Relaxed surfaces of AlNaC2N4 (C2/m)

Miller indices refer to the conventional cell with roughly a = 9.5 Å, b = 3.2 Å, c = 6.1 Å, beta = 101.8°. A slab's termination, or an adsorbate's site, needn't be the most stable one. Unless it was free, the lattice is the bulk crystal's, which may come from another functional.

A (111) slab (4 Al, 8 C, 16 N and 4 Na atoms), relaxed in r2SCAN:
32
Lattice="5.0211 0 0 -0.2073 6.8344 0 0 0 23.7419" pbc="T T F"
N 2.504 0.322 7.665
N -0.076 2.903 7.788
Na 1.126 5.039 7.819
C 3.729 2.976 7.914
C 3.631 0.229 8.103
N 2.533 3.095 8.067
Al 1.239 1.666 8.278
N 4.779 0.135 8.57
N 1.306 1.53 10.22
N 1.224 5.482 10.283
Na 4.87 3.496 10.461
Al 0.018 0.024 10.605
C 2.497 1.494 10.583
C 2.359 5.438 10.674
N 3.651 1.454 10.896
N 3.528 5.402 11.094
N 0.095 6.791 12.648
N 0.179 3.905 12.846
Al 3.812 5.335 13.137
C 1.264 6.756 13.068
C 1.333 3.865 13.158
Na 3.981 1.863 13.28
N 2.525 3.829 13.522
N 2.399 6.712 13.458
N 4.073 5.224 15.172
Al 2.592 3.693 15.464
C 0.2 5.131 15.639
N 1.297 2.265 15.675
C 0.101 2.384 15.828
Na 2.704 0.321 15.922
N 3.906 2.457 15.954
N 1.326 5.037 16.076

A (010) slab (7 Al, 14 C, 28 N and 7 Na atoms), relaxed in r2SCAN:
56
Lattice="6.0725 0 0 1.9694 9.3322 0 0 0 24.2485" pbc="T T F"
N 1.194 1.154 7.007
N 6.848 8.178 7.007
C 1.521 2.303 7.317
Na 4.021 4.666 7.269
C 6.52 7.029 7.317
N 1.876 3.428 7.621
N 6.166 5.904 7.621
Al 0 0 7.743
Na 3.036 0 8.716
N 5.38 3.479 8.876
Al 0.985 4.666 8.883
N 2.662 5.854 8.876
C 5.285 2.291 8.975
C 2.757 7.041 8.975
N 5.187 1.047 9.071
N 2.855 8.285 9.071
N 1.616 1.205 10.488
C 1.704 2.408 10.53
Na 4.021 4.666 10.513
C 6.338 6.924 10.53
N 6.426 8.128 10.488
Al 0 0 10.618
N 1.777 3.646 10.565
N 6.265 5.686 10.565
Na 3.036 0 12.124
N 5.254 1.022 12.124
C 5.322 2.268 12.124
N 5.398 3.464 12.124
Al 0.985 4.666 12.124
N 2.644 5.868 12.124
C 2.72 7.064 12.124
N 2.787 8.31 12.124
Al 0 0 13.631
C 1.704 2.408 13.719
N 1.777 3.646 13.684
Na 4.021 4.666 13.735
N 6.265 5.686 13.684
C 6.338 6.924 13.719
N 1.616 1.205 13.761
N 6.426 8.128 13.761
N 5.187 1.047 15.178
N 2.855 8.285 15.178
C 5.285 2.291 15.273
C 2.757 7.041 15.273
N 5.38 3.479 15.372
Al 0.985 4.666 15.366
N 2.662 5.854 15.372
Na 3.036 0 15.532
Al 0 0 16.505
N 1.876 3.428 16.628
N 6.166 5.904 16.628
C 1.521 2.303 16.932
C 6.52 7.029 16.932
Na 4.021 4.666 16.98
N 1.194 1.154 17.241
N 6.848 8.178 17.241

A (11-1) slab (4 Al, 8 C, 16 N and 4 Na atoms), relaxed in r2SCAN:
32
Lattice="5.0211 0 0 -2.1745 6.4826 0 0 0 26.096" pbc="T T F"
N 3.344 1.08 7.65
C 2.243 1.594 7.712
N 1.152 2.144 7.779
Al -0.246 1.366 8.708
Na 2.7 4.142 8.725
N -1.692 6.346 9.569
N -0.69 2.68 10.082
C 1.471 0.24 10.228
C 0.453 3.068 10.434
N 1.571 3.382 10.729
N 2.421 0.625 10.862
Na 1.992 5.616 11.613
Al 3.009 2.284 11.718
N 4.509 1.312 12.626
N 3.396 3.963 12.772
C 0.585 1.651 12.984
C -0.482 4.318 13.112
N 1.728 2.006 13.324
N 0.615 4.657 13.47
Al 2.115 3.685 14.378
Na 3.133 0.352 14.483
N 2.703 5.343 15.234
N 3.553 2.587 15.367
C -0.35 2.901 15.662
C -1.368 5.729 15.868
N 0.793 3.288 16.014
N -0.379 6.105 16.527
Na 2.424 1.827 17.371
Al 0.35 4.603 17.388
N -1.049 3.824 18.317
C 2.881 4.375 18.384
N 1.781 4.889 18.446
